Relaxed point defects in ZnInAlO4 (Cmcm)

Each is one defect in a periodic cell, named by the atoms that it adds and removes. Nearby atoms may have rearranged, and its site needn't be the most stable one. Unless it was free, the lattice is the bulk crystal's, which may come from another functional.

F in place of one O atom (Al12FIn12O47Zn12, charge +1), relaxed in r2SCAN:
84
Lattice="8.6564 -4.3984 0 0 8.7968 6.3475 0 -8.7968 6.3475" pbc="T T T"
O 4.402 -4.293 1.586
O 7.13 -4.253 1.586
Al 5.725 -3.111 1.586
Zn 2.872 -1.438 1.587
O 1.531 0.131 1.586
O 0.021 -2.128 3.032
O 5.826 -2.098 3.003
O 2.877 2.317 3.036
In 2.876 -4.403 3.159
In 0.018 -0.018 3.175
In 5.723 0.021 3.187
O 5.798 -6.691 3.306
O 2.92 -2.283 3.309
O 0.008 2.112 3.299
Al 5.8 -5.712 4.742
O 4.46 -4.512 4.708
Zn 5.838 -2.937 4.733
O 7.3 -0.129 4.74
Al 0.012 3.092 4.741
O 1.377 4.276 4.726
O 7.299 -8.926 4.78
Zn 2.881 -7.352 4.763
Zn 8.655 -7.353 4.753
Al 0.012 -5.704 4.777
O 1.377 -4.521 4.792
O 7.154 -4.527 4.755
Al 2.888 -1.328 4.767
O 1.537 -0.135 4.761
O 4.239 -0.134 4.774
Zn 2.88 1.444 4.758
Zn 8.655 1.445 4.763
Al 5.8 3.083 4.776
O 4.459 4.282 4.81
O 0.008 -6.685 6.218
O 5.763 -6.66 6.207
O 2.852 -2.306 6.22
O 0 2.132 6.196
O 5.797 2.105 6.213
O 2.921 6.514 6.211
In 5.722 -8.776 6.332
In 3.003 -4.398 6.27
In 0.013 0.015 6.342
In 0.017 8.778 6.344
In 5.781 -0.009 6.353
In 2.877 4.394 6.359
O 5.829 -10.895 6.516
O 2.877 -6.478 6.484
O 8.646 -6.514 6.477
O 5.755 -2.131 6.471
O 2.889 2.28 6.48
O 0.023 6.667 6.485
Zn 8.187 -10.439 7.931
O 7.284 -8.668 7.932
O 4.228 -8.636 7.933
Al 2.858 -7.452 7.933
Al 8.55 -7.427 7.932
Zn 5.774 -5.838 7.933
O 4.397 -4.259 7.933
O 7.129 -4.268 7.933
F 1.317 -4.157 7.931
Al 5.78 -3.076 7.933
Zn 2.891 -1.437 7.934
O 1.529 0.133 7.933
O 4.243 0.121 7.934
O 7.303 0.114 7.933
Al 2.894 1.317 7.934
Al 8.655 1.302 7.933
Zn 0.01 2.94 7.933
Zn 5.771 2.936 7.933
O 1.358 4.519 7.932
O 8.648 -6.514 9.387
O 5.754 -2.13 9.395
O 2.889 2.279 9.388
In 0.014 0.015 9.524
In 5.781 -0.009 9.514
In 3.002 -4.398 9.595
O 2.854 -2.305 9.647
O 5.766 -6.661 9.658
O 0.001 2.131 9.67
O 7.154 -4.527 11.111
Zn 5.836 -2.938 11.133
Al 2.888 -1.328 11.1
O 1.538 -0.134 11.107
O 4.239 -0.133 11.093

F in place of one O atom (Al12FIn12O47Zn12, charge -1), loosely relaxed in r2SCAN:
84
Lattice="8.6564 -4.3984 0 0 8.7968 6.3475 0 -8.7968 6.3475" pbc="T T T"
In 0.01 -0.016 0.009
O 4.404 -4.285 1.594
O 7.125 -4.262 1.597
Al 5.739 -3.107 1.59
Zn 2.875 -1.439 1.597
O 1.524 0.127 1.595
O 0.022 -2.136 3.038
O 5.815 -2.107 3.014
O 2.868 2.297 3.039
In 2.878 -4.404 3.172
In 0.011 -0.021 3.185
In 5.721 0.013 3.198
O 5.8 -6.689 3.32
O 2.912 -2.281 3.324
O 0.004 2.11 3.333
O 4.461 -4.522 4.706
Zn 5.83 -2.945 4.743
O 1.365 4.273 4.748
O 7.299 -8.93 4.787
Zn 2.878 -7.359 4.76
Al 0.007 -5.706 4.793
Al 5.799 -5.716 4.76
O 1.371 -4.53 4.804
O 7.15 -4.531 4.77
Zn 0.004 -2.969 4.759
Al 2.882 -1.326 4.78
O 1.533 -0.139 4.772
O 4.233 -0.138 4.792
O 7.295 -0.131 4.753
Zn 2.881 1.436 4.761
Al 0.003 3.095 4.769
Al 5.798 3.082 4.789
O 4.46 4.279 4.82
Zn 0.008 5.839 4.768
O 8.649 -11.076 6.238
O 5.76 -6.665 6.22
O 2.838 -2.303 6.229
O 8.646 -2.261 6.221
O 5.786 2.11 6.229
O 2.898 6.516 6.218
In 5.721 -8.788 6.342
In 3.013 -4.415 6.281
In 0.012 0.02 6.355
In 5.78 -0.01 6.359
In 2.881 4.392 6.363
O 5.794 -10.911 6.509
O 2.87 -6.507 6.487
O 8.642 -6.516 6.478
O 5.75 -2.136 6.477
O 2.881 2.272 6.487
O 0.008 6.664 6.494
O 7.269 -8.667 7.94
O 4.225 -8.647 7.944
Al 2.86 -7.469 7.938
Al 8.522 -7.419 7.93
Zn 5.768 -5.838 7.948
O 4.413 -4.268 7.941
O 7.136 -4.269 7.944
F 1.245 -4.218 7.937
Al 5.787 -3.084 7.936
Zn 2.892 -1.443 7.945
O 1.533 0.13 7.941
O 4.247 0.12 7.942
O 7.301 0.117 7.944
Al 2.897 1.309 7.936
Al 8.653 1.3 7.939
Zn 5.774 2.944 7.949
O 1.354 4.519 7.942
Zn 8.302 -10.375 7.964
Zn 0.001 2.947 7.958
O 8.652 -6.518 9.387
O 5.767 -2.131 9.392
O 2.898 2.275 9.384
In 0.012 0.012 9.531
In 5.779 -0.009 9.528
In 2.995 -4.406 9.597
O 5.762 -6.665 9.676
O 2.85 -2.301 9.661
O 0.01 2.13 9.69
O 7.152 -4.535 11.12
Zn 5.83 -2.946 11.126
Al 2.881 -1.325 11.111
O 1.532 -0.135 11.117
O 4.234 -0.14 11.099

F in place of one O atom (Al12FIn12O47Zn12, charge +1), loosely relaxed in HSE06:
84
Lattice="8.6564 -4.3984 0 0 8.7968 6.3475 0 -8.7968 6.3475" pbc="T T T"
O 4.438 -4.258 1.601
O 7.174 -4.249 1.627
Al 5.794 -3.076 1.608
Zn 2.886 -1.449 1.574
O 1.487 0.147 1.627
O 0.027 -2.223 3.054
O 5.873 -2.103 3.054
O 2.777 2.293 3.051
In 8.654 -4.57 3.163
In 2.886 -4.407 3.173
In 5.75 0.01 3.175
O 5.805 -6.688 3.303
O 2.919 -2.287 3.301
F 8.653 -2.193 3.35
Al 0.002 -5.734 4.721
Al 5.784 -5.719 4.747
O 7.157 -4.525 4.724
Al 2.874 -1.32 4.748
O 1.501 -0.129 4.72
O 7.294 -8.957 4.769
Zn 2.884 -7.35 4.774
Zn 8.651 -7.402 4.803
O 1.366 -4.556 4.766
O 4.427 -4.531 4.757
Zn 5.742 -2.953 4.775
Al 8.653 -1.23 4.848
O 4.232 -0.132 4.759
O 7.292 -0.11 4.757
Zn 2.907 1.451 4.776
Al 5.77 3.082 4.754
O 1.36 4.284 4.761
O 4.411 4.268 4.761
Zn 0.009 5.887 4.771
O 8.655 -11.118 6.16
O 5.782 -6.684 6.197
O 2.867 -2.287 6.195
O 8.653 -2.303 6.179
O 5.775 2.113 6.202
O 2.885 6.512 6.201
In 5.749 -8.794 6.342
In 2.9 -4.398 6.341
In -0.001 -0.013 6.349
In 0.001 8.776 6.34
In 5.752 0.002 6.356
In 2.914 4.403 6.356
O 5.786 -10.904 6.511
O 2.872 -6.509 6.506
O 8.654 -6.511 6.494
O 5.766 -2.11 6.492
O 2.885 2.29 6.495
O 0.003 6.676 6.514
Zn 8.651 -10.139 7.751
O 4.225 -8.659 7.944
O 7.301 -8.661 7.941
Zn 5.776 -5.838 7.921
O 1.343 -4.265 7.94
O 4.407 -4.267 7.932
O 7.129 -4.264 7.924
Al 5.769 -3.078 7.941
Zn 2.891 -1.441 7.924
O 1.523 0.134 7.923
O 4.242 0.133 7.937
O 7.297 0.098 7.918
Al 2.884 1.32 7.943
Zn 0.005 2.928 7.917
Zn 5.763 2.948 7.928
O 1.373 4.498 7.917
Al 0.005 5.663 7.927
Al 2.866 -7.474 7.952
Al 8.653 -7.453 7.951
O 8.632 -6.498 9.394
O 5.764 -2.12 9.394
O 2.899 2.283 9.392
In 2.904 -4.387 9.522
In 0.002 0.004 9.519
In 5.773 -0.008 9.519
O 2.868 -2.285 9.649
O 0.004 2.1 9.632
O 5.724 -6.68 9.651
O 7.131 -4.538 11.111
Zn 5.782 -2.948 11.125
Al 2.889 -1.319 11.098
O 1.525 -0.139 11.113
O 4.244 -0.131 11.106

F in place of one O atom (Al12FIn12O47Zn12, atomic moments summing to 0.6 μB), loosely relaxed in HSE06:
84
Lattice="8.6564 -4.3984 0 0 8.7968 6.3475 0 -8.7968 6.3475" pbc="T T T"
O 4.435 -4.256 1.6
O 7.167 -4.251 1.622
Al 5.792 -3.076 1.608
Zn 2.884 -1.444 1.574
O 1.492 0.145 1.619
O 0.025 -2.225 3.055
O 5.872 -2.105 3.054
O 2.78 2.291 3.051
In 8.653 -4.565 3.162
In 2.885 -4.405 3.172
In 5.752 0.009 3.173
O 5.802 -6.686 3.303
O 2.92 -2.285 3.301
F 8.655 -2.192 3.359
Al 0.001 -5.731 4.718
Al 5.781 -5.718 4.747
O 7.152 -4.527 4.73
Al 2.875 -1.318 4.748
O 1.505 -0.13 4.725
O 7.293 -8.957 4.766
Zn 2.882 -7.353 4.775
Zn 8.65 -7.402 4.805
O 1.365 -4.556 4.764
O 4.424 -4.533 4.757
Zn 5.744 -2.956 4.775
O 4.234 -0.133 4.761
O 7.293 -0.11 4.759
Zn 2.905 1.447 4.776
Al 5.77 3.083 4.754
O 1.363 4.284 4.763
O 4.413 4.268 4.76
Zn 0.01 5.883 4.771
Al 8.654 -1.228 4.851
O 8.655 -11.118 6.152
O 5.78 -6.683 6.195
O 2.869 -2.286 6.193
O 8.654 -2.302 6.182
O 5.774 2.114 6.201
O 2.886 6.513 6.199
In 5.749 -8.794 6.344
In 2.899 -4.398 6.342
In -0.001 -0.013 6.346
In 0.001 8.776 6.342
In 5.752 0.003 6.354
In 2.914 4.403 6.356
O 5.784 -10.905 6.51
O 2.874 -6.51 6.506
O 8.655 -6.513 6.498
O 5.767 -2.111 6.495
O 2.886 2.289 6.497
O 0.003 6.673 6.513
Zn 8.652 -10.144 7.753
O 4.226 -8.656 7.943
O 7.302 -8.66 7.939
Zn 5.778 -5.837 7.921
O 1.346 -4.264 7.94
O 4.41 -4.266 7.932
O 7.131 -4.263 7.926
Al 5.771 -3.079 7.942
Zn 2.891 -1.44 7.922
O 1.523 0.135 7.924
O 4.241 0.134 7.939
O 7.295 0.101 7.919
Al 2.884 1.318 7.943
Zn 0.004 2.934 7.916
Zn 5.762 2.953 7.927
O 1.371 4.5 7.919
Al 0.003 5.664 7.927
Al 2.865 -7.475 7.952
Al 8.654 -7.457 7.954
O 8.634 -6.499 9.394
O 5.764 -2.121 9.394
O 2.898 2.28 9.393
In 2.904 -4.389 9.521
In 0.002 0.004 9.519
In 5.772 -0.007 9.52
O 2.87 -2.283 9.648
O 0.003 2.103 9.629
O 5.726 -6.678 9.651
O 7.132 -4.539 11.109
Zn 5.784 -2.952 11.126
Al 2.889 -1.318 11.097
O 1.525 -0.14 11.109
O 4.243 -0.132 11.105

Zr in place of one In atom (Al12In11O48Zn12Zr, charge +1), loosely relaxed in r2SCAN:
84
Lattice="8.6564 -4.3984 0 0 8.7968 6.3475 0 -8.7968 6.3475" pbc="T T T"
O 7.16 -4.26 1.529
O 1.5 0.138 1.53
O 4.429 -4.276 1.584
Al 5.773 -3.083 1.582
Zn 2.939 -1.471 1.587
O 0.001 -2.108 3.034
O 5.782 -2.123 3.03
O 2.875 2.275 3.034
In 2.883 -4.399 3.173
In 0.002 -0.002 3.214
In 5.775 0 3.175
O 5.777 -6.679 3.312
O 2.885 -2.281 3.308
O 0.001 2.108 3.296
Al 8.654 -10.101 4.741
O 7.295 -8.928 4.762
Zn 2.938 -7.325 4.755
Al 5.768 -5.71 4.761
O 1.354 -4.528 4.762
O 4.408 -4.527 4.756
O 7.123 -4.524 4.758
Zn 0 -2.946 4.762
Zn 5.762 -2.948 4.759
Al 2.892 -1.314 4.759
O 1.535 -0.127 4.757
O 4.25 -0.128 4.754
O 7.307 -0.132 4.76
Zn 2.891 1.449 4.759
Al 0.004 3.073 4.753
Al 5.769 3.077 4.761
O 1.359 4.268 4.76
O 4.428 4.274 4.759
Zn -0.001 5.82 4.757
O 8.646 -11.107 6.189
O 5.748 -6.679 6.207
O 2.884 -2.279 6.207
O 0.011 2.11 6.204
O 5.803 2.113 6.21
O 2.876 6.51 6.208
In 5.769 -8.789 6.346
In 2.889 -4.391 6.347
In 0 -0.002 6.345
In 5.769 -0.01 6.345
In 2.888 4.389 6.345
O 5.778 -10.909 6.483
O 2.853 -6.514 6.481
O 8.647 -6.512 6.485
O 5.774 -2.122 6.483
O 2.91 2.278 6.483
O 0.009 6.706 6.499
O 4.229 -8.674 7.932
O 7.297 -8.669 7.93
Al 2.887 -7.477 7.929
Al 8.653 -7.474 7.936
Zn 0.002 -5.824 7.933
Zn 5.765 -5.85 7.931
O 1.35 -4.27 7.93
O 4.408 -4.272 7.937
O 7.122 -4.273 7.933
Al 5.765 -3.087 7.931
Zn 2.895 -1.453 7.93
O 1.534 0.124 7.932
O 4.249 0.127 7.935
O 7.304 0.127 7.929
Al 2.889 1.309 7.93
Zn 0.001 2.943 7.926
Zn 5.721 2.924 7.935
O 1.362 4.527 7.928
Al 0.003 5.7 7.948
O 8.654 -6.509 9.394
O 5.771 -2.12 9.383
O 2.88 2.278 9.379
In 2.882 -4.4 9.516
In -0.001 -0.002 9.476
In 5.774 -0.001 9.516
O 5.781 -6.676 9.657
O 2.873 -2.277 9.659
O 8.655 -2.293 9.655
Zn 5.724 -2.93 11.104
Al 2.885 -1.318 11.108
O 4.229 -0.125 11.105
O 7.156 -4.537 11.16
O 1.498 -0.14 11.16
Zr 0.001 -0.002 12.692

Zr in place of one In atom (Al12In11O48Zn12Zr, charge +1), relaxed in HSE06:
84
Lattice="8.6564 -4.3984 0 0 8.7968 6.3475 0 -8.7968 6.3475" pbc="T T T"
O 7.168 -4.256 1.515
O 1.49 0.145 1.517
O 4.426 -4.27 1.584
Al 5.775 -3.081 1.578
Zn 2.94 -1.463 1.587
O 0.001 -2.101 3.028
O 5.782 -2.118 3.024
O 2.875 2.28 3.029
In 2.882 -4.398 3.173
In 0.002 -0.002 3.206
In 5.776 -0.001 3.175
O 5.775 -6.685 3.315
O 2.885 -2.285 3.309
O 0.001 2.101 3.3
Al 8.654 -10.112 4.748
O 7.294 -8.937 4.762
Zn 2.942 -7.33 4.755
Al 5.769 -5.714 4.761
O 1.355 -4.537 4.761
O 4.405 -4.535 4.756
O 7.127 -4.53 4.755
Zn 0.001 -2.953 4.76
Zn 5.759 -2.952 4.757
Al 2.892 -1.319 4.759
O 1.532 -0.133 4.754
O 4.253 -0.136 4.754
O 7.306 -0.136 4.759
Zn 2.894 1.442 4.758
Al 0.003 3.068 4.755
Al 5.772 3.074 4.764
O 1.36 4.262 4.759
O 4.424 4.266 4.758
Zn -0.001 5.82 4.756
O 8.647 -11.129 6.19
O 5.75 -6.685 6.206
O 2.883 -2.285 6.206
O 0.01 2.105 6.204
O 5.8 2.107 6.208
O 2.878 6.505 6.208
In 5.772 -8.79 6.345
In 2.887 -4.391 6.346
In 0 -0.001 6.345
In 5.77 -0.009 6.344
In 2.886 4.39 6.345
O 5.778 -10.906 6.482
O 2.856 -6.508 6.482
O 8.647 -6.506 6.485
O 5.774 -2.116 6.484
O 2.907 2.285 6.485
O 0.009 6.728 6.499
O 4.233 -8.667 7.932
O 7.297 -8.663 7.93
Al 2.885 -7.475 7.927
Al 8.654 -7.469 7.935
Zn 0.002 -5.823 7.933
Zn 5.763 -5.843 7.932
O 1.351 -4.265 7.931
O 4.404 -4.265 7.936
O 7.125 -4.268 7.936
Al 5.765 -3.082 7.931
Zn 2.898 -1.448 7.932
O 1.53 0.129 7.935
O 4.252 0.134 7.935
O 7.303 0.137 7.929
Al 2.888 1.314 7.93
Zn 5.715 2.929 7.936
Zn -0.001 2.951 7.929
O 1.363 4.536 7.928
Al 0.003 5.711 7.941
O 8.655 -6.502 9.39
O 5.771 -2.115 9.381
O 2.882 2.284 9.376
In 2.882 -4.4 9.516
In -0.001 -0.001 9.484
In 5.776 -0.002 9.516
O 5.781 -6.681 9.661
O 2.874 -2.282 9.665
O 8.655 -2.3 9.661
Zn 5.721 -2.939 11.103
Al 2.883 -1.32 11.111
O 4.232 -0.131 11.106
O 7.167 -4.545 11.173
O 1.489 -0.145 11.175
Zr 0.001 -0.002 12.692

Zr in place of one In atom (Al12In11O48Zn12Zr, atomic moments summing to 0.6 μB), relaxed in HSE06:
84
Lattice="8.6564 -4.3984 0 0 8.7968 6.3475 0 -8.7968 6.3475" pbc="T T T"
O 7.169 -4.253 1.511
O 1.49 0.147 1.513
O 4.427 -4.269 1.584
Al 5.776 -3.083 1.577
Zn 2.937 -1.459 1.586
O 0.001 -2.103 3.03
O 5.783 -2.121 3.023
O 2.875 2.278 3.029
In 2.881 -4.398 3.173
In 0.002 -0.001 3.204
In 5.777 -0.001 3.174
O 5.776 -6.683 3.314
O 2.885 -2.283 3.309
O 0.001 2.103 3.3
Al 8.653 -10.113 4.747
O 7.295 -8.94 4.761
Zn 2.941 -7.332 4.757
Al 5.769 -5.713 4.76
O 1.352 -4.54 4.761
O 4.405 -4.536 4.755
O 7.127 -4.531 4.755
Zn 0 -2.957 4.761
Zn 5.758 -2.956 4.757
Al 2.892 -1.317 4.759
O 1.533 -0.133 4.753
O 4.254 -0.138 4.754
O 7.307 -0.136 4.759
Zn 2.896 1.439 4.758
Al 0.004 3.07 4.754
Al 5.773 3.076 4.763
O 1.36 4.262 4.761
O 4.426 4.266 4.757
Zn 0 5.819 4.757
O 8.647 -11.13 6.187
O 5.747 -6.683 6.205
O 2.884 -2.282 6.205
O 0.011 2.107 6.203
O 5.802 2.109 6.207
O 2.878 6.507 6.207
In 5.77 -8.791 6.345
In 2.885 -4.391 6.345
In 0 -0.001 6.345
In 5.772 -0.009 6.345
In 2.887 4.391 6.345
O 5.778 -10.908 6.483
O 2.855 -6.51 6.484
O 8.647 -6.508 6.487
O 5.773 -2.119 6.485
O 2.91 2.283 6.486
O 0.009 6.729 6.503
O 4.231 -8.666 7.933
O 7.297 -8.663 7.929
Al 2.884 -7.477 7.927
Al 8.653 -7.471 7.936
Zn 0.002 -5.821 7.932
Zn 5.762 -5.84 7.932
O 1.35 -4.265 7.931
O 4.403 -4.263 7.936
O 7.124 -4.267 7.937
Al 5.765 -3.083 7.931
Zn 2.899 -1.445 7.932
O 1.53 0.13 7.935
O 4.252 0.135 7.936
O 7.305 0.139 7.929
Al 2.888 1.312 7.93
Zn 5.717 2.932 7.934
Zn 0 2.954 7.928
O 1.362 4.539 7.929
Al 0.004 5.712 7.943
O 8.655 -6.504 9.39
O 5.772 -2.118 9.381
O 2.88 2.282 9.376
In 2.881 -4.4 9.517
In 8.655 -4.4 9.486
In 5.776 -0.002 9.517
O 5.782 -6.679 9.662
O 2.873 -2.279 9.666
O 8.655 -2.298 9.66
Zn 5.724 -2.942 11.104
Al 2.882 -1.318 11.112
O 4.23 -0.131 11.106
O 7.167 -4.547 11.177
O 1.488 -0.148 11.179
Zr 0.001 -0.002 12.693

Sb in place of one Zn atom (Al12In12O48SbZn11, charge +3), loosely relaxed in r2SCAN:
84
Lattice="8.6564 -4.3984 0 0 8.7968 6.3475 0 -8.7968 6.3475" pbc="T T T"
O 4.467 -4.282 1.585
O 7.437 -3.697 1.585
Al 5.698 -3.061 1.583
Zn 2.843 -1.431 1.586
O 1.526 0.154 1.585
O 0.055 -2.151 3.03
O 5.999 -2.016 2.967
O 2.913 2.252 3.065
In 2.86 -4.376 3.18
In 0.085 -0.085 3.218
In 5.635 0.093 3.243
O 5.821 -6.687 3.298
O 3.023 -2.26 3.302
O 0.108 2.185 3.31
Zn 2.885 -7.358 4.711
Al 0.016 -5.655 4.692
Al 5.786 -5.683 4.726
O 1.367 -4.499 4.747
O 4.44 -4.49 4.714
O 7.156 -4.494 4.698
Zn 5.787 -2.924 4.736
O 7.285 -0.132 4.727
Zn 8.623 1.454 4.746
O 7.286 -8.93 4.789
Zn 8.621 -7.344 4.77
Al 2.884 -1.35 4.796
O 1.535 -0.146 4.784
O 4.227 -0.146 4.819
Zn 2.885 1.438 4.806
Al 0.015 3.144 4.823
Al 5.787 3.111 4.79
O 1.367 4.299 4.769
O 4.44 4.305 4.802
O 0.108 -6.612 6.206
O 5.794 -6.631 6.195
O 2.823 -2.339 6.236
O 0.035 2.102 6.198
O 5.819 2.11 6.218
O 3.021 6.538 6.216
In 5.635 -8.703 6.275
In 2.899 -4.445 6.328
In 2.861 4.421 6.337
In 8.629 -4.419 6.36
In 5.789 -0.023 6.363
O 5.997 -10.813 6.548
O 2.912 -6.545 6.451
O 8.634 -6.547 6.497
O 5.757 -2.128 6.471
O 2.958 2.303 6.516
O 0.055 6.647 6.487
Sb 8.141 -10.47 7.933
O 4.248 -8.656 7.932
O 7.25 -8.726 7.932
Al 2.897 -7.462 7.932
Zn 5.771 -5.818 7.931
O 1.102 -4.567 7.932
O 4.369 -4.277 7.932
O 7.109 -4.26 7.932
Al 0.019 -3.105 7.932
Al 5.739 -3.085 7.932
Zn 2.901 -1.454 7.933
O 1.503 0.103 7.933
O 4.237 0.146 7.932
O 7.315 0.086 7.932
Al 2.826 1.287 7.931
Al 8.651 1.279 7.932
Zn 5.277 2.696 7.932
Zn 0.007 2.919 7.931
O 1.377 4.518 7.932
O 2.959 2.302 9.347
O 8.636 -6.547 9.368
O 5.758 -2.129 9.394
In 2.899 -4.446 9.536
In 8.628 -4.421 9.503
In 5.79 -0.023 9.501
O 2.827 -2.339 9.63
O 5.796 -6.631 9.667
O 0.039 2.101 9.665
O 4.228 -0.144 11.046
Zn 5.79 -2.925 11.129
Al 2.886 -1.349 11.069
O 1.536 -0.146 11.08
O 7.157 -4.497 11.166
In 0.086 -0.085 12.647

Sb in place of one Zn atom (Al12In12O48SbZn11, charge +1), loosely relaxed in r2SCAN:
84
Lattice="8.6564 -4.3984 0 0 8.7968 6.3475 0 -8.7968 6.3475" pbc="T T T"
O 4.43 -4.259 1.58
O 7.156 -4.259 1.581
Al 5.766 -3.087 1.579
Zn 2.856 -1.443 1.584
O 1.51 0.158 1.58
O 0.027 -2.138 3.03
O 5.878 -2.086 3.014
O 2.919 2.287 3.021
In 2.9 -4.385 3.161
In 0.017 -0.055 3.198
In 5.689 0.043 3.204
O 5.79 -6.671 3.307
O 2.944 -2.264 3.307
O 0.184 2.066 3.491
Al 0.025 -5.677 4.65
Zn 2.827 -7.352 4.747
Al 5.77 -5.695 4.748
O 1.368 -4.494 4.731
O 4.425 -4.502 4.737
O 7.132 -4.515 4.749
O 7.303 -0.13 4.741
Zn 2.823 1.446 4.748
Zn 8.65 1.458 4.738
O 7.302 -8.927 4.767
Zn 8.644 -7.34 4.762
Zn 5.785 -2.932 4.752
Al 2.885 -1.333 4.782
O 1.528 -0.157 4.774
O 4.226 -0.127 4.782
Al 5.771 3.101 4.765
O 1.37 4.302 4.775
O 4.429 4.297 4.773
Al 0.025 3.119 4.863
O 0.179 -6.73 6.02
O 5.77 -6.655 6.198
O 2.855 -2.309 6.229
O 5.789 2.128 6.208
O 2.946 6.534 6.206
In 5.69 -8.752 6.303
In 2.905 -4.411 6.319
O 8.634 -2.272 6.265
In 2.901 4.411 6.346
In 8.649 -4.374 6.351
In 5.766 0.011 6.351
O 5.883 -10.881 6.492
O 2.918 -6.512 6.476
O 0.01 -2.09 6.466
O 5.75 -2.106 6.476
O 2.875 2.293 6.468
O 0.028 6.657 6.472
Sb 8.385 -10.339 7.927
O 4.231 -8.675 7.927
O 7.224 -8.523 7.927
Al 2.894 -7.476 7.923
Al 8.64 -7.403 7.923
Zn 5.766 -5.837 7.931
O 1.203 -4.376 7.928
O 4.387 -4.263 7.927
O 7.106 -4.27 7.927
Al 5.755 -3.074 7.927
Zn 2.894 -1.423 7.931
O 1.528 0.134 7.927
O 4.237 0.146 7.928
O 7.296 0.147 7.927
Al 2.876 1.332 7.923
Zn 5.773 2.944 7.932
Zn 0.003 2.99 7.931
O 1.375 4.544 7.927
Al 0.007 5.708 7.925
O 0.011 -2.09 9.381
O 5.751 -2.106 9.379
O 2.875 2.295 9.378
In 2.91 -4.412 9.539
In 8.65 -4.375 9.504
In 5.766 0.01 9.504
O 2.856 -2.31 9.632
O 8.635 -2.274 9.596
O 5.772 -6.657 9.663
O 7.135 -4.517 11.107
Zn 5.795 -2.934 11.102
Al 2.886 -1.333 11.078
O 1.529 -0.159 11.08
O 4.227 -0.127 11.074
In 0.017 -0.055 12.658

Sb in place of one Zn atom (Al12In12O48SbZn11, charge +2, atomic moments summing to 0.8 μB), loosely relaxed in r2SCAN:
84
Lattice="8.6564 -4.3984 0 0 8.7968 6.3475 0 -8.7968 6.3475" pbc="T T T"
O 4.44 -4.271 1.585
O 7.185 -4.219 1.584
Al 5.757 -3.097 1.585
Zn 2.831 -1.456 1.583
O 1.499 0.155 1.585
O 0.051 -2.17 3.034
O 5.937 -2.071 2.998
O 2.891 2.276 3.039
In 2.897 -4.396 3.167
In 0.015 -0.093 3.191
In 5.652 0.046 3.223
O 5.819 -6.677 3.308
O 2.974 -2.271 3.309
O 0.121 2.118 3.381
Zn 2.858 -7.356 4.746
Al 0.017 -5.664 4.678
Al 5.783 -5.698 4.749
O 4.44 -4.502 4.734
O 7.147 -4.512 4.74
Zn 5.792 -2.934 4.748
O 7.292 -0.131 4.726
Zn 8.644 1.448 4.744
O 7.293 -8.93 4.792
Zn 8.642 -7.349 4.772
O 1.371 -4.507 4.753
Al 2.871 -1.34 4.785
O 1.518 -0.147 4.758
O 4.218 -0.139 4.801
Zn 2.856 1.44 4.771
Al 0.015 3.133 4.839
Al 5.784 3.098 4.768
O 1.372 4.289 4.763
O 4.44 4.294 4.783
O 0.122 -6.682 6.133
O 5.768 -6.659 6.206
O 2.823 -2.32 6.234
O 8.65 -2.282 6.223
O 5.818 2.12 6.209
O 2.975 6.525 6.206
In 5.652 -8.75 6.292
In 2.927 -4.423 6.315
In 0.017 8.701 6.326
In 8.651 -4.387 6.356
In 5.773 0.001 6.359
In 2.897 4.401 6.352
O 5.942 -10.867 6.519
O 2.893 -6.521 6.479
O 8.646 -6.502 6.477
O 5.745 -2.115 6.475
O 2.896 2.289 6.48
O 0.054 6.625 6.484
Sb 8.342 -10.307 7.93
O 4.225 -8.678 7.932
O 7.248 -8.598 7.931
Al 2.885 -7.479 7.932
Al 8.654 -7.41 7.933
Zn 5.771 -5.827 7.932
O 1.152 -4.442 7.932
O 4.381 -4.266 7.931
O 7.112 -4.263 7.932
Al 5.754 -3.075 7.933
Zn 2.909 -1.425 7.931
O 1.526 0.135 7.931
O 4.243 0.137 7.932
O 7.306 0.106 7.933
Al 2.882 1.324 7.932
Zn 0.02 2.944 7.932
Zn 5.751 2.926 7.933
O 1.382 4.509 7.933
Al 0.011 5.67 7.933
O 8.645 -6.502 9.388
O 5.745 -2.115 9.391
O 2.895 2.289 9.385
In 2.928 -4.423 9.548
In 8.652 -4.387 9.506
In 5.773 0.002 9.507
O 2.824 -2.32 9.629
O 8.651 -2.282 9.641
O 5.767 -6.66 9.658
O 7.148 -4.512 11.124
Zn 5.794 -2.934 11.117
Al 2.873 -1.34 11.078
O 1.519 -0.148 11.104
O 4.219 -0.138 11.063
